Relaxed structures from a DFT study of an adlayer of EtCp on Ni/Si-terminated NiSi(010) (axes b < a < c)

They can include metastable forms and reference structures, such as a clean host or a free molecule. Learned potentials proposed many of the starting structures, and made any amorphous part.

A slab (C35H45Ni40Si40), relaxed in rev-vdW-DF2 with the first 32 atoms held:
160
Lattice="11.2008 0 0 -5.6004 10.3126 0 0 0 27.5" pbc="T T F"
Ni 1.742 0.04 6
Ni 7.342 0.04 6
Si -0.473 0.931 6
Si 5.128 0.931 6
Ni 1.058 2.618 6
Ni 6.659 2.618 6
Si 3.273 3.509 6
Si 8.873 3.509 6
Ni 1.742 5.196 6
Ni 7.343 5.196 6
Si -0.473 6.087 6
Si 5.128 6.087 6
Ni 1.058 7.774 6
Ni 6.659 7.774 6
Si -2.328 8.666 6
Si 3.273 8.666 6
Si 2.328 1.647 7.682
Si 7.928 1.647 7.682
Ni -1.058 2.538 7.682
Ni 4.542 2.538 7.682
Si 0.473 4.225 7.682
Si 6.073 4.225 7.682
Ni -1.742 5.117 7.682
Ni 3.858 5.117 7.682
Si -3.273 6.803 7.682
Si 2.328 6.803 7.682
Ni -1.058 7.695 7.682
Ni 4.542 7.695 7.682
Si 0.473 9.382 7.682
Si 6.073 9.382 7.682
Ni -1.742 10.273 7.682
Ni 3.858 10.273 7.682
Si 5.133 0.961 9.345
Si 3.285 3.55 9.349
Si -0.479 6.115 9.347
Ni 6.653 7.772 9.345
Si 3.275 8.682 9.339
Ni 7.352 0.049 9.376
Ni 1.744 0.054 9.365
Si -0.498 0.954 9.378
Ni 1.052 2.638 9.374
Ni 6.667 2.638 9.37
Si 8.881 3.472 9.367
Ni 1.734 5.202 9.382
Ni 7.352 5.184 9.357
Si 5.132 6.058 9.358
Ni 1.051 7.781 9.352
Si -2.337 8.659 9.361
Si 2.418 1.691 10.977
Si 7.984 1.654 11.029
Ni 4.565 2.592 11.029
Si 0.374 4.227 11.016
Ni -1.754 5.08 10.97
Si -3.239 6.775 10.995
Si 2.399 6.79 10.979
Ni 4.553 7.662 10.985
Si 0.386 9.356 10.955
Si 5.988 9.396 10.961
Ni -1.736 10.283 11.02
Ni -1.111 2.509 11.137
Si 6.096 4.257 11.069
Ni 3.913 5.106 11.134
Ni -1.141 7.682 11.109
Ni 3.873 10.24 11.107
Ni 7.337 0.011 12.425
Ni 1.682 0.124 12.395
Ni 1.058 2.626 12.413
Ni 1.718 5.229 12.441
Ni 1.016 7.78 12.386
Ni 6.755 7.912 12.422
Si 5.307 0.973 12.479
Ni 6.758 2.68 12.547
Ni 7.379 5.294 12.63
Si -0.419 6.065 12.641
Si 3.147 8.525 12.625
Si 3.177 3.474 12.704
Si 5.281 6.173 12.652
Si -0.443 0.894 12.784
Si 8.878 3.568 12.83
Si -2.339 8.835 12.776
C -1.33 5.631 14.244
C -2.819 5.978 14.318
H -3.081 7.033 14.358
C 3.659 7.823 14.359
H 3.569 0.044 14.597
C 3.635 3.344 14.591
C -1.422 4.131 14.577
C 4.923 7.028 14.576
H 5.881 7.581 14.561
H 0.43 9.351 14.579
C 10.263 0.876 14.695
C -1.849 9.264 14.672
H -0.933 1.98 14.779
H -0.445 3.663 14.757
H 3.598 4.441 14.759
H 5.889 3.161 14.938
H 3.819 8.814 14.852
H 8.009 0.632 14.97
H -0.804 6.135 15.085
C -0.453 9.008 15.121
C 4.882 2.829 15.215
H 1.493 2.858 15.19
C 2.661 7.134 15.198
H 1.599 7.372 15.197
C 9.011 0.425 15.358
H 1.19 0.495 15.388
C 2.553 2.703 15.385
C 7.927 5.182 15.439
C 0.132 0.356 15.586
C 8.763 4.128 15.675
C 4.659 6.199 15.704
H -3.764 8.721 15.787
C -2.676 8.692 15.774
H 7.072 5.416 16.063
C 3.304 6.248 16.063
H 5.373 5.565 16.221
C 4.558 2.035 16.286
C -0.49 8.356 16.314
C 3.107 1.938 16.363
H 0.853 4.93 16.448
H 8.399 2.195 16.516
C 3.718 10.108 16.539
C -1.868 8.153 16.733
C 5.167 10.052 16.659
C 8.627 3.219 16.847
H 0.372 8.051 16.902
H 6.497 1.454 16.96
H 2.57 1.342 17.104
H -0.445 2.827 17.184
H 3.277 4.486 17.239
H 1.741 9.655 17.18
C 5.461 1.457 17.326
C 2.801 5.479 17.25
H 7.763 3.563 17.44
C 1.296 5.316 17.378
H 5.181 0.406 17.511
C 2.772 9.518 17.536
H 5.7 9.58 17.484
H 0.794 6.262 17.62
H 6.81 7.284 17.635
H 2.946 8.428 17.582
C -1.331 3.163 17.742
H -2.025 6.339 17.815
C -2.239 7.413 17.982
H -1.116 4.153 18.167
H 1.066 4.604 18.18
H 3.193 5.981 18.157
C -3.688 7.576 18.43
H 5.668 3.291 18.501
C 5.373 2.24 18.646
H 9.721 2.459 18.574
H -3.9 8.623 18.695
H -1.56 7.722 18.799
H 8.263 0.851 18.971
H 4.344 2.237 19.037
C 2.912 10.094 18.951
H 7.301 6.954 19.312
H 3.939 9.981 19.331
H 6.028 1.802 19.414
H 2.236 9.576 19.648

A slab (C35H45Ni40Si40), relaxed in rev-vdW-DF2 with the first 32 atoms held:
160
Lattice="11.2008 0 0 -5.6004 10.3126 0 0 0 27.5" pbc="T T F"
Ni 1.742 0.04 6
Ni 7.342 0.04 6
Si -0.473 0.931 6
Si 5.128 0.931 6
Ni 1.058 2.618 6
Ni 6.659 2.618 6
Si 3.273 3.509 6
Si 8.873 3.509 6
Ni 1.742 5.196 6
Ni 7.343 5.196 6
Si -0.473 6.087 6
Si 5.128 6.087 6
Ni 1.058 7.774 6
Ni 6.659 7.774 6
Si -2.328 8.666 6
Si 3.273 8.666 6
Si 2.328 1.647 7.682
Si 7.928 1.647 7.682
Ni -1.058 2.538 7.682
Ni 4.542 2.538 7.682
Si 0.473 4.225 7.682
Si 6.073 4.225 7.682
Ni -1.742 5.117 7.682
Ni 3.858 5.117 7.682
Si -3.273 6.803 7.682
Si 2.328 6.803 7.682
Ni -1.058 7.695 7.682
Ni 4.542 7.695 7.682
Si 0.473 9.382 7.682
Si 6.073 9.382 7.682
Ni -1.742 10.273 7.682
Ni 3.858 10.273 7.682
Si 5.134 0.928 9.34
Si 3.258 3.508 9.32
Si 8.848 3.462 9.342
Si -0.458 6.119 9.316
Si 5.181 6.058 9.31
Si -2.346 8.671 9.348
Si 3.248 8.717 9.315
Ni 1.729 0.042 9.384
Ni 7.34 0.079 9.395
Si -0.483 0.925 9.377
Ni 1.062 2.616 9.383
Ni 6.658 2.635 9.359
Ni 1.739 5.203 9.365
Ni 7.348 5.2 9.369
Ni 1.054 7.805 9.354
Ni 6.668 7.786 9.372
Ni -1.785 5.106 10.897
Ni 4.553 7.673 10.888
Si 2.43 1.641 11.011
Ni 4.588 2.53 10.958
Si 0.345 4.224 10.968
Ni 3.904 5.097 10.972
Si 2.428 6.821 10.959
Ni -1.112 7.695 11.036
Si 0.388 9.398 10.996
Si 7.95 1.699 11.093
Ni -1.098 2.507 11.07
Si 6.083 4.22 11.093
Si -3.266 6.827 11.092
Si 6.021 9.36 11.058
Ni -1.722 10.255 11.058
Ni 3.865 10.271 11.101
Ni 1.716 5.228 12.342
Ni 1.073 2.653 12.383
Ni 1.06 7.794 12.384
Ni 1.733 0.085 12.475
Ni 7.264 0.071 12.485
Si -0.415 6.072 12.523
Si 3.189 3.527 12.568
Ni 7.334 5.289 12.647
Si 5.132 6.157 12.631
Si 3.181 8.629 12.581
Si -0.403 0.931 12.745
Si 5.14 1.016 12.696
Ni 6.732 2.697 12.742
Si 8.893 3.609 12.74
Ni 6.656 7.862 12.673
Si -2.322 8.715 12.769
C -1.287 5.603 14.122
C 4.007 7.955 14.149
C 4.153 3.149 14.17
C 5.618 3.573 14.201
H 3.078 5.911 14.291
C 4.055 6.423 14.311
H 5.865 4.622 14.364
C -2.766 5.916 14.353
H -3.079 6.956 14.41
H 0.756 8.174 14.428
C 5.489 8.256 14.427
H -1.177 9.886 14.411
C 4.289 1.647 14.476
H 9.773 2.06 14.496
H -0.288 3.659 14.519
C -1.286 4.117 14.464
C 10.233 1.066 14.64
C -1.436 8.829 14.589
H 5.792 9.289 14.582
H 3.358 1.14 14.758
H -0.713 6.075 14.934
H 8.229 0.078 15.038
C 6.313 2.622 15.02
H 3.612 3.619 15.019
C -0.171 8.191 15.024
H 3.408 8.329 15.004
H 1.124 1.678 15.329
C 9.245 0.268 15.396
C 5.457 1.587 15.378
H 7.274 2.792 15.494
C 8.142 5.128 15.53
C 5.774 7.348 15.524
C 0.2 1.145 15.561
C 4.878 6.311 15.554
C -2.141 4.124 15.685
C -2.3 8.743 15.796
H -3.3 9.174 15.846
H 7.328 5.324 16.227
H 6.572 7.494 16.252
C -0.3 7.762 16.312
H 2.519 5.033 16.408
H -0.122 10.024 16.441
H 4.965 4.342 16.477
C 5.674 0.775 16.602
C 4.164 10.222 16.61
C -0.085 0.446 16.695
C 4.665 5.378 16.71
H 9.284 2.255 16.752
C -1.633 8.088 16.799
H 6.729 0.874 16.907
C 9.236 3.336 16.942
H 0.474 7.271 16.906
H 0.197 3.644 17.061
C 3.208 5.366 17.2
H 2.517 9.065 17.314
H 3.703 1.218 17.447
H 5.323 5.705 17.536
H 2.889 6.372 17.514
H 0.58 0.318 17.55
H 8.355 3.508 17.588
C 4.762 1.272 17.743
C -0.693 3.764 17.696
C 3.491 9.427 17.686
H 4.098 8.527 17.899
H 4.993 2.314 18.012
H -0.754 4.82 18.004
H 3.089 4.683 18.055
H -4.181 8.413 18.079
H -2.36 6.659 18.198
C -2.103 7.736 18.18
H 4.899 0.643 18.636
H -0.549 3.145 18.595
C -3.286 8.548 18.703
H -3.05 9.623 18.718
H 8.252 0.784 18.82
H -1.25 7.838 18.877
C 3.29 10.215 18.988
H 9.852 0.261 19.386
H -3.548 8.242 19.726
H 2.816 9.591 19.76

A slab (C35H45Ni40Si40), relaxed in rev-vdW-DF2 with the first 32 atoms held:
160
Lattice="11.2008 0 0 -5.6004 10.3126 0 0 0 27.5" pbc="T T F"
Ni 1.742 0.04 6
Ni 7.342 0.04 6
Si -0.473 0.931 6
Si 5.128 0.931 6
Ni 1.058 2.618 6
Ni 6.659 2.618 6
Si 3.273 3.509 6
Si 8.873 3.509 6
Ni 1.742 5.196 6
Ni 7.343 5.196 6
Si -0.473 6.087 6
Si 5.128 6.087 6
Ni 1.058 7.774 6
Ni 6.659 7.774 6
Si -2.328 8.666 6
Si 3.273 8.666 6
Si 2.328 1.647 7.682
Si 7.928 1.647 7.682
Ni -1.058 2.538 7.682
Ni 4.542 2.538 7.682
Si 0.473 4.225 7.682
Si 6.073 4.225 7.682
Ni -1.742 5.117 7.682
Ni 3.858 5.117 7.682
Si -3.273 6.803 7.682
Si 2.328 6.803 7.682
Ni -1.058 7.695 7.682
Ni 4.542 7.695 7.682
Si 0.473 9.382 7.682
Si 6.073 9.382 7.682
Ni -1.742 10.273 7.682
Ni 3.858 10.273 7.682
Si 5.128 0.957 9.346
Si 3.263 3.526 9.332
Ni 7.365 5.193 9.347
Si 5.163 6.058 9.328
Ni 1.044 7.785 9.35
Ni 6.665 7.779 9.346
Si 3.261 8.702 9.32
Ni 1.742 0.048 9.378
Ni 7.346 0.06 9.384
Si -0.489 0.938 9.386
Ni 1.046 2.633 9.384
Ni 6.671 2.635 9.36
Si 8.887 3.479 9.368
Ni 1.721 5.202 9.378
Si -0.49 6.116 9.352
Si -2.337 8.66 9.365
Ni 4.558 7.678 10.921
Si 2.409 1.684 11
Si 7.997 1.665 11.036
Ni 4.558 2.585 11.023
Si 0.356 4.234 11.019
Si 6.124 4.215 11.048
Ni -1.779 5.105 10.986
Ni 3.888 5.093 11.026
Si 2.4 6.806 10.966
Si 0.39 9.348 10.963
Si 6.032 9.371 11.013
Ni -1.738 10.279 11.032
Ni -1.098 2.509 11.133
Si -3.272 6.813 11.066
Ni -1.14 7.692 11.109
Ni 3.9 10.239 11.12
Ni 7.349 0.016 12.407
Ni 1.698 0.131 12.448
Ni 1.072 2.652 12.439
Ni 1.702 5.251 12.414
Ni 1.051 7.784 12.416
Si 5.322 0.977 12.464
Si 5.294 6.106 12.463
Ni 6.777 2.673 12.585
Ni 6.703 7.88 12.593
Si 3.193 8.539 12.614
Si 3.192 3.532 12.691
Ni 7.356 5.266 12.676
Si -0.442 6.097 12.652
Si -0.439 0.917 12.805
Si 8.906 3.578 12.833
Si -2.33 8.821 12.794
C -1.354 5.65 14.257
C 3.858 8.066 14.339
C -2.86 5.915 14.385
H 6.028 8.769 14.379
H 0.633 8.936 14.41
H 3.963 0.01 14.544
H -3.179 6.955 14.477
C 3.78 3.588 14.559
C -1.347 4.152 14.575
C -1.625 9.215 14.643
C 10.212 0.979 14.712
H 9.991 2.062 14.661
H 6.038 3.274 14.745
H -0.345 3.718 14.697
H 3.824 4.692 14.662
C 5.298 8.005 14.69
H 3.55 9.048 14.831
C -0.262 8.744 15.012
H 8.022 0.481 15.114
C 5.032 2.968 15.059
H -0.833 6.164 15.091
H 2.159 6.841 15.213
C 3.226 7.067 15.227
H 1.672 3.252 15.34
H 1.18 1.036 15.391
C 2.728 3.004 15.43
C 9.059 0.397 15.454
C 7.951 5.056 15.492
C 0.155 0.77 15.636
C 8.894 4.09 15.717
C 5.433 7.188 15.788
C -2.454 8.827 15.819
H -3.51 9.076 15.916
C 4.742 2.131 16.106
H 7.054 5.181 16.099
C 4.161 6.605 16.128
C -0.316 8.132 16.228
C 3.301 2.138 16.309
H 6.352 7.041 16.352
H 6.723 1.567 16.648
C -1.677 8.191 16.747
C 3.881 10.278 16.694
C 10.912 0.178 16.779
H 9.008 2.226 16.802
H 0.526 7.686 16.761
H 1.849 5.232 16.94
H 5.496 0.329 16.962
C 5.694 1.413 17.007
C 9.02 3.309 16.981
H 2.78 1.545 17.064
H 0.001 3.404 17.136
H 4.347 4.689 17.058
C 3.951 5.692 17.303
H 1.99 9.693 17.5
H 8.147 3.538 17.616
H -5.271 10.207 17.631
C -0.885 3.655 17.737
C 2.499 5.567 17.761
C 3.052 9.681 17.791
H 3.327 8.618 17.904
H -0.839 4.727 17.983
H -2.299 6.547 17.95
H 4.576 6.056 18.14
H 2.112 6.53 18.13
C -2.08 7.625 18.077
H -4.183 8.221 18.111
C 5.566 1.888 18.462
H 5.808 2.959 18.551
H 2.406 4.829 18.571
H -0.819 3.08 18.674
C -3.278 8.312 18.731
H 4.54 1.748 18.836
H -1.211 7.668 18.757
H -3.081 9.385 18.879
C 8.847 0.072 19.142
H 8.587 1.138 19.078
H 6.243 1.328 19.124
H 9.892 0.003 19.478
H -3.501 7.866 19.711
H 2.615 9.925 19.916

A slab (C35H45Ni40Si40), relaxed in rev-vdW-DF2 with the first 32 atoms held:
160
Lattice="11.2008 0 0 -5.6004 10.3126 0 0 0 27.5" pbc="T T F"
Ni 1.742 0.04 6
Ni 7.342 0.04 6
Si -0.473 0.931 6
Si 5.128 0.931 6
Ni 1.058 2.618 6
Ni 6.659 2.618 6
Si 3.273 3.509 6
Si 8.873 3.509 6
Ni 1.742 5.196 6
Ni 7.343 5.196 6
Si -0.473 6.087 6
Si 5.128 6.087 6
Ni 1.058 7.774 6
Ni 6.659 7.774 6
Si -2.328 8.666 6
Si 3.273 8.666 6
Si 2.328 1.647 7.682
Si 7.928 1.647 7.682
Ni -1.058 2.538 7.682
Ni 4.542 2.538 7.682
Si 0.473 4.225 7.682
Si 6.073 4.225 7.682
Ni -1.742 5.117 7.682
Ni 3.858 5.117 7.682
Si -3.273 6.803 7.682
Si 2.328 6.803 7.682
Ni -1.058 7.695 7.682
Ni 4.542 7.695 7.682
Si 0.473 9.382 7.682
Si 6.073 9.382 7.682
Ni -1.742 10.273 7.682
Ni 3.858 10.273 7.682
Si 5.134 0.951 9.345
Si 3.278 3.548 9.342
Si -0.481 6.121 9.348
Ni 6.657 7.771 9.348
Si 3.274 8.678 9.338
Ni 7.351 0.047 9.379
Ni 1.746 0.053 9.362
Si -0.491 0.961 9.371
Ni 1.053 2.643 9.377
Ni 6.662 2.636 9.361
Si 8.877 3.477 9.365
Ni 1.733 5.208 9.386
Ni 7.348 5.185 9.367
Si 5.134 6.055 9.354
Ni 1.053 7.783 9.351
Si -2.331 8.661 9.365
Si 2.415 1.68 10.974
Si 7.978 1.667 11.024
Ni 4.564 2.579 11.012
Si 0.369 4.243 11.019
Ni -1.755 5.09 10.973
Si -3.236 6.782 11
Si 2.4 6.796 10.991
Ni 4.558 7.651 10.976
Si 0.403 9.347 10.973
Si 5.983 9.394 10.955
Ni -1.732 10.278 11.035
Ni -1.117 2.523 11.13
Si 6.079 4.248 11.069
Ni 3.901 5.098 11.119
Ni -1.133 7.692 11.119
Ni 3.873 10.259 11.082
Ni 7.353 0.02 12.431
Ni 1.663 0.122 12.395
Ni 1.046 2.627 12.395
Ni 1.045 7.786 12.429
Ni 6.732 7.899 12.415
Si 5.316 0.97 12.482
Ni 1.708 5.235 12.453
Ni 6.764 2.681 12.558
Ni 7.364 5.284 12.611
Si 3.201 8.565 12.598
Si 3.165 3.465 12.672
Si -0.433 6.093 12.657
Si 5.249 6.154 12.677
Si -0.461 0.908 12.776
Si 8.889 3.586 12.838
Si -2.366 8.824 12.781
C -1.373 5.671 14.251
C -2.885 5.938 14.327
C 3.72 7.875 14.335
H -3.197 6.98 14.376
C 3.671 3.267 14.525
H 3.422 0.041 14.6
C -1.398 4.17 14.582
C 4.785 6.815 14.589
C 10.233 0.921 14.685
H -0.401 3.737 14.741
H 3.618 4.368 14.729
C -1.949 9.27 14.692
H 0.316 9.485 14.684
H -0.942 2.025 14.759
H 5.938 3.183 14.831
H 5.8 7.203 14.782
H 4.07 8.803 14.821
H 7.973 0.733 14.966
C 2.54 7.356 15.033
H 1.561 7.832 15.015
C 4.952 2.806 15.125
H -0.872 6.199 15.093
H 1.566 2.701 15.172
C -0.562 9.084 15.194
C 8.97 0.486 15.343
H 1.157 0.497 15.381
C 2.634 2.613 15.366
C 7.901 5.121 15.457
C 0.095 0.38 15.574
C 4.239 5.995 15.648
C 8.817 4.134 15.706
H -3.877 8.647 15.738
C 2.877 6.276 15.85
C -2.789 8.66 15.762
H 7.014 5.309 16.067
C 4.682 2.058 16.243
H 4.821 5.279 16.229
H 1.524 4.686 16.264
C 3.238 1.913 16.363
C -0.609 8.422 16.381
C 3.669 10.149 16.513
C 5.117 10.074 16.637
H 8.707 2.244 16.73
C -1.992 8.154 16.748
C 1.94 5.567 16.782
H 6.663 1.609 16.887
C 8.882 3.308 16.948
H 1.078 6.221 16.986
H 0.244 8.144 17.001
H 2.739 1.323 17.135
H -0.146 3.035 17.057
H 1.699 9.702 17.188
C 5.639 1.579 17.285
H 5.414 0.528 17.531
C 2.735 9.569 17.527
H 5.64 9.583 17.457
H 8.071 3.637 17.62
H 6.692 7.186 17.557
H 2.911 8.479 17.588
C -0.97 3.42 17.677
H -2.112 6.325 17.809
H 3.388 4.386 17.905
H -0.741 4.465 17.938
C -2.374 7.388 17.979
C 2.589 5.117 18.09
H 5.788 3.478 18.363
C -3.842 7.484 18.381
C 5.551 2.422 18.567
H -0.984 2.827 18.604
H 3.023 5.97 18.635
H 1.848 4.634 18.745
H -4.103 8.515 18.666
H -1.736 7.715 18.82
H 8.345 0.951 18.908
C 2.914 10.177 18.925
H 4.537 2.386 18.994
H 7.142 6.832 19.24
H 6.252 2.056 19.332
H 3.931 10.005 19.307
H 2.205 9.731 19.64
